Relaxed crystal structures

CuTlIn (F-43m), relaxed in PBEsol:
{"group": "F-43m", "cell": {"a": 6.376}, "sites": [["Cu", "4c", 0.25, 0.25, 0.25], ["In", "4b", 0.5, 0.5, 0.5], ["Tl", "4a", 0, 0, 0]]}

La2Cu (Cmcm), relaxed in r2SCAN:
{"group": "Cmcm", "cell": {"a": 3.92, "b": 22.851, "c": 4.031}, "sites": [["La", "4c", 0, 0.081, 0.25], ["La", "4c", 0, 0.3058, 0.25], ["Cu", "4c", 0, 0.4686, 0.25]]}

La2Cu (C2/m), relaxed in r2SCAN:
{"group": "C2/m", "cell": {"a": 13.607, "b": 4.354, "c": 6.107, "beta": 97.3}, "sites": [["La", "4i", 0.3466, 0, 0.6906], ["La", "4i", 0.0802, 0, 0.7736], ["Cu", "4i", 0.2631, 0, 0.1225]]}

La2Cu (I4/mmm), relaxed in r2SCAN:
{"group": "I4/mmm", "cell": {"a": 3.732, "c": 12.832}, "sites": [["Cu", "2a", 0, 0, 0], ["La", "4e", 0, 0, 0.3745]]}

La2Cu (I4/mcm), relaxed in r2SCAN:
{"group": "I4/mcm", "cell": {"a": 7.257, "c": 6.595}, "sites": [["Cu", "4a", 0, 0, 0.25], ["La", "8h", 0.1774, 0.6774, 0]]}

La2Cu (P63/mmc), relaxed in PBEsol:
{"group": "P6_3/mmc", "cell": {"a": 3.857, "c": 13.798}, "sites": [["Cu", "2c", "1/3", "2/3", 0.25], ["La", "4f", "1/3", "2/3", 0.6106]]}

La2Cu (C2/m), relaxed in PBEsol:
{"group": "C2/m", "cell": {"a": 13.336, "b": 4.219, "c": 6.011, "beta": 97.93}, "sites": [["La", "4i", 0.3471, 0, 0.6821], ["La", "4i", 0.0767, 0, 0.7759], ["Cu", "4i", 0.2649, 0, 0.122]]}

La2Cu (C2/m), relaxed in r2SCAN:
{"group": "C2/m", "cell": {"a": 12.752, "b": 3.983, "c": 8.515, "beta": 126.15}, "sites": [["Cu", "4i", 0.1192, 0, 0.1656], ["La", "4i", 0.4078, 0, 0.1143], ["La", "4i", 0.8399, 0, 0.4346]]}

La2Cu (Pnma), relaxed in r2SCAN:
{"group": "Pnma", "cell": {"a": 7.268, "b": 5.093, "c": 9.196}, "sites": [["Cu", "4c", 0.7603, 0.25, 0.4065], ["La", "4c", 0.3624, 0.25, 0.4037], ["La", "4c", 0.9961, 0.25, 0.6699]]}

La2Cu (Pnma), relaxed in r2SCAN:
{"group": "Pnma", "cell": {"a": 6.213, "b": 4.35, "c": 13.25}, "sites": [["La", "4c", 0.6616, 0.25, 0.0961], ["La", "4c", 0.8211, 0.25, 0.8289], ["Cu", "4c", 0.1143, 0.25, 0.0125]]}
